Relaxed crystal structures

Ag (P63/mmc), relaxed in r2SCAN+rVV10:
{"group": "P6_3/mmc", "cell": {"a": 2.88, "c": 9.439}, "sites": [["Ag", "2a", 0, 0, 0], ["Ag", "2c", "1/3", "2/3", 0.25]]}

Ag (Pm-3n), relaxed in r2SCAN+rVV10:
{"group": "Pm-3n", "cell": {"a": 5.19}, "sites": [["Ag", "2a", 0, 0, 0], ["Ag", "6c", 0.25, 0, 0.5]]}

Ag (P-31m), relaxed in r2SCAN+rVV10:
{"group": "P-31m", "cell": {"a": 4.976, "c": 20.745}, "sites": [["Ag", "1a", 0, 0, 0], ["Ag", "6k", 0.3418, 0, 0.1018], ["Ag", "6k", 0.6662, 0, 0.2156], ["Ag", "2e", 0, 0, 0.329], ["Ag", "4h", "1/3", "2/3", 0.3294], ["Ag", "6k", 0.3332, 0, 0.4431]]}

Ag (P-3m1), relaxed in r2SCAN+rVV10:
{"group": "P-3m1", "cell": {"a": 5.743, "c": 20.473}, "sites": [["Ag", "1a", 0, 0, 0], ["Ag", "6i", 0.1716, 0.8284, 0.0995], ["Ag", "2d", "2/3", "1/3", 0.0833], ["Ag", "6i", 0.8313, 0.1687, 0.211], ["Ag", "2d", "1/3", "2/3", 0.2142], ["Ag", "2c", 0, 0, 0.3257], ["Ag", "6i", 0.5005, 0.4995, 0.3273], ["Ag", "6i", 0.1663, 0.8337, 0.4421], ["Ag", "2d", "2/3", "1/3", 0.4428]]}

Ag (Pmmm), relaxed in r2SCAN+rVV10:
{"group": "Pmmm", "cell": {"a": 2.9, "b": 15.943, "c": 19.804}, "sites": [["Ag", "1a", 0, 0, 0], ["Ag", "1c", 0, 0, 0.5], ["Ag", "1f", 0.5, 0.5, 0], ["Ag", "2n", 0, 0.181, 0.5], ["Ag", "2n", 0, 0.3887, 0.5], ["Ag", "2o", 0.5, 0.3092, 0], ["Ag", "2q", 0, 0, 0.1461], ["Ag", "2q", 0, 0, 0.2911], ["Ag", "2t", 0.5, 0.5, 0.2175], ["Ag", "2t", 0.5, 0.5, 0.4193], ["Ag", "4u", 0, 0.2089, 0.3115], ["Ag", "4u", 0, 0.2473, 0.1206], ["Ag", "4u", 0, 0.4061, 0.324], ["Ag", "4u", 0, 0.4143, 0.1069], ["Ag", "4v", 0.5, 0.092, 0.395], ["Ag", "4v", 0.5, 0.1209, 0.0681], ["Ag", "4v", 0.5, 0.1293, 0.2112], ["Ag", "4v", 0.5, 0.2899, 0.411], ["Ag", "4v", 0.5, 0.3228, 0.2231]]}

Ag (Pmm2), no spin, relaxed in r2SCAN+rVV10:
{"group": "Pmm2", "cell": {"a": 2.845, "b": 17.002, "c": 19.229}, "sites": [["Ag", "2h", 0.5, 0.082, 0], ["Ag", "1a", 0, 0, 0.1084], ["Ag", "2h", 0.5, 0.2459, 0.0052], ["Ag", "2h", 0.5, 0.1517, 0.1296], ["Ag", "2g", 0, 0.307, 0.1177], ["Ag", "2h", 0.5, 0.4151, 0.0246], ["Ag", "1a", 0, 0, 0.2497], ["Ag", "2g", 0, 0.1694, 0.2529], ["Ag", "2g", 0, 0.3361, 0.2542], ["Ag", "1b", 0, 0.5, 0.2439], ["Ag", "2h", 0.5, 0.0832, 0.3586], ["Ag", "2h", 0.5, 0.2508, 0.3608], ["Ag", "2h", 0.5, 0.4186, 0.3583], ["Ag", "1a", 0, 0, 0.4672], ["Ag", "2g", 0, 0.1671, 0.4677], ["Ag", "2g", 0, 0.3348, 0.4677], ["Ag", "1b", 0, 0.5, 0.4682], ["Ag", "2h", 0.5, 0.0841, 0.5752], ["Ag", "2h", 0.5, 0.2517, 0.5756], ["Ag", "2h", 0.5, 0.4175, 0.5773], ["Ag", "1a", 0, 0, 0.6816], ["Ag", "2g", 0, 0.1691, 0.6828], ["Ag", "2g", 0, 0.3355, 0.6858], ["Ag", "1b", 0, 0.5, 0.6875], ["Ag", "2h", 0.5, 0.0848, 0.7878], ["Ag", "2h", 0.5, 0.2532, 0.7925], ["Ag", "2h", 0.5, 0.4187, 0.7982], ["Ag", "1a", 0, 0, 0.8925], ["Ag", "2g", 0, 0.1677, 0.8959], ["Ag", "2g", 0, 0.3361, 0.905], ["Ag", "1b", 0, 0.5, 0.9148]]}

Ag (Pmmm), no spin, relaxed in r2SCAN+rVV10:
{"group": "Pmmm", "cell": {"a": 2.876, "b": 17.348, "c": 19.281}, "sites": [["Ag", "2o", 0.5, 0.0864, 0], ["Ag", "2q", 0, 0, 0.0967], ["Ag", "4u", 0, 0.1949, 0.0758], ["Ag", "4v", 0.5, 0.0984, 0.1812], ["Ag", "4v", 0.5, 0.2606, 0.1847], ["Ag", "4v", 0.5, 0.4196, 0.1843], ["Ag", "2q", 0, 0, 0.2792], ["Ag", "4u", 0, 0.1696, 0.29], ["Ag", "4u", 0, 0.3354, 0.2913], ["Ag", "2r", 0, 0.5, 0.29], ["Ag", "4v", 0.5, 0.0815, 0.3913], ["Ag", "4v", 0.5, 0.2495, 0.3959], ["Ag", "4v", 0.5, 0.417, 0.396], ["Ag", "1c", 0, 0, 0.5], ["Ag", "2n", 0, 0.1639, 0.5], ["Ag", "2n", 0, 0.3325, 0.5], ["Ag", "1g", 0, 0.5, 0.5]]}

Ag (Amm2), relaxed in r2SCAN+rVV10:
{"group": "Amm2", "cell": {"a": 27.883, "b": 2.872, "c": 24.89}, "sites": [["Ag", "2a", 0, 0, -0.0019], ["Ag", "2a", 0, 0, 0.6029], ["Ag", "4c", 0.0815, 0, 0.0661], ["Ag", "4c", 0.081, 0, 0.4635], ["Ag", "4c", 0.0801, 0, 0.6679], ["Ag", "4c", 0.1632, 0, 0.1346], ["Ag", "4c", 0.1592, 0, 0.3339], ["Ag", "4c", 0.1647, 0, 0.5325], ["Ag", "4c", 0.1596, 0, 0.7356], ["Ag", "4c", 0.1625, 0, 0.9315], ["Ag", "4c", 0.2481, 0, -0.0002], ["Ag", "4c", 0.2459, 0, 0.2008], ["Ag", "4c", 0.2467, 0, 0.4002], ["Ag", "4c", 0.2472, 0, 0.6003], ["Ag", "4c", 0.2445, 0, 0.8007], ["Ag", "4c", 0.3315, 0, 0.067], ["Ag", "4c", 0.3297, 0, 0.2673], ["Ag", "4c", 0.3318, 0, 0.4667], ["Ag", "4c", 0.3307, 0, 0.6672], ["Ag", "4c", 0.3304, 0, 0.8667], ["Ag", "4c", 0.4154, 0, 0.1338], ["Ag", "4c", 0.4151, 0, 0.3335], ["Ag", "4c", 0.4158, 0, 0.5336], ["Ag", "4c", 0.4149, 0, 0.7338], ["Ag", "4c", 0.4156, 0, 0.9333], ["Ag", "2b", 0.5, 0, 0], ["Ag", "2b", 0.5, 0, 0.2003], ["Ag", "2b", 0.5, 0, 0.3999], ["Ag", "2b", 0.5, 0, 0.6003], ["Ag", "2b", 0.5, 0, 0.8001]]}

Ag (Cmmm), relaxed in r2SCAN+rVV10:
{"group": "Cmmm", "cell": {"a": 24.157, "b": 14.748, "c": 2.877}, "sites": [["Ag", "4g", 0.2021, 0, 0], ["Ag", "4g", 0.3218, 0, 0], ["Ag", "4g", 0.4408, 0, 0], ["Ag", "8q", 0.1167, 0.0926, 0.5], ["Ag", "8q", 0.2628, 0.138, 0.5], ["Ag", "8q", 0.3819, 0.138, 0.5], ["Ag", "4j", 0, 0.3614, 0.5], ["Ag", "8p", 0.0572, 0.2227, 0], ["Ag", "8p", 0.1778, 0.2254, 0]]}

Ag (Amm2), no spin, relaxed in r2SCAN+rVV10:
{"group": "Amm2", "cell": {"a": 26.297, "b": 2.902, "c": 14.431}, "sites": [["Ag", "2a", 0, 0, 0], ["Ag", "4c", 0.051, -0.5, 0.1624], ["Ag", "4c", 0.0499, 0, 0.3356], ["Ag", "4c", 0.1434, 0, 0.1598], ["Ag", "4c", 0.1081, 0, 0.4977], ["Ag", "4c", 0.1397, 0, 0.8311], ["Ag", "4c", 0.2072, 0, -0.0104], ["Ag", "4c", 0.23, 0, 0.3219], ["Ag", "4c", 0.2348, 0, 0.6519], ["Ag", "4c", 0.3242, 0, 0.1283], ["Ag", "4c", 0.3063, 0, 0.4654], ["Ag", "4c", 0.3204, 0, 0.7967], ["Ag", "4c", 0.4109, 0, 0.253], ["Ag", "4c", 0.4115, 0, 0.584], ["Ag", "4c", 0.4044, 0, 0.9203], ["Ag", "2b", 0.5, 0, 0.0324], ["Ag", "2b", 0.5, 0, 0.3687], ["Ag", "2b", 0.5, 0, 0.7009]]}

Ag (P-3m1), relaxed in LDA:
{"group": "P-3m1", "cell": {"a": 5.639, "c": 27.127}, "sites": [["Ag", "1a", 0, 0, 0], ["Ag", "6i", 0.1693, 0.8307, 0.0766], ["Ag", "6i", 0.8317, 0.1683, 0.1591], ["Ag", "2d", "1/3", "2/3", 0.1599], ["Ag", "2c", 0, 0, 0.2443], ["Ag", "6i", 0.5001, 0.4999, 0.2445], ["Ag", "6i", 0.1665, 0.8335, 0.3294], ["Ag", "2d", "2/3", "1/3", 0.3296], ["Ag", "6i", 0.8334, 0.1666, 0.4148], ["Ag", "2d", "1/3", "2/3", 0.4146], ["Ag", "1b", 0, 0, 0.5], ["Ag", "3f", 0.5, 0, 0.5]]}

Ag (P-3m1), relaxed in r2SCAN+rVV10:
{"group": "P-3m1", "cell": {"a": 5.735, "c": 27.731}, "sites": [["Ag", "1a", 0, 0, 0], ["Ag", "6i", 0.1695, 0.8305, 0.0762], ["Ag", "6i", 0.8316, 0.1684, 0.1589], ["Ag", "2d", "1/3", "2/3", 0.1596], ["Ag", "2c", 0, 0, 0.2441], ["Ag", "6i", 0.5, 0.5, 0.2443], ["Ag", "6i", 0.1665, 0.8335, 0.3294], ["Ag", "2d", "2/3", "1/3", 0.3294], ["Ag", "6i", 0.8333, 0.1667, 0.4148], ["Ag", "2d", "1/3", "2/3", 0.4146], ["Ag", "1b", 0, 0, 0.5], ["Ag", "3f", 0.5, 0, 0.5]]}

Ag (C2/m), relaxed in r2SCAN+rVV10:
{"group": "C2/m", "cell": {"a": 4.967, "b": 14.378, "c": 27.66, "beta": 92.22}, "sites": [["Ag", "2b", 0.5, 0, 0], ["Ag", "4i", 1.023, 0, 0.0464], ["Ag", "8j", -0.2433, 0.1717, 0.0275], ["Ag", "4i", 0.4328, 0, 0.1143], ["Ag", "8j", 0.4007, 0.1982, 0.1061], ["Ag", "8j", 0.4107, 0.3935, 0.1216], ["Ag", "4i", 0.0989, 0, 0.2017], ["Ag", "8j", 0.1072, 0.2035, 0.2005], ["Ag", "8j", 0.0928, 0.3997, 0.2015], ["Ag", "4i", 0.7838, 0, 0.2865], ["Ag", "8j", 0.7867, 0.1998, 0.2863], ["Ag", "8j", 0.7841, 0.3997, 0.2866], ["Ag", "4i", 0.4708, 0, 0.3719], ["Ag", "8j", 0.4716, 0.2001, 0.3718], ["Ag", "8j", 0.4711, 0.4001, 0.3719], ["Ag", "4i", 0.1572, 0, 0.4574], ["Ag", "8j", 0.1571, 0.2, 0.4573], ["Ag", "8j", 0.157, 0.4, 0.4573]]}
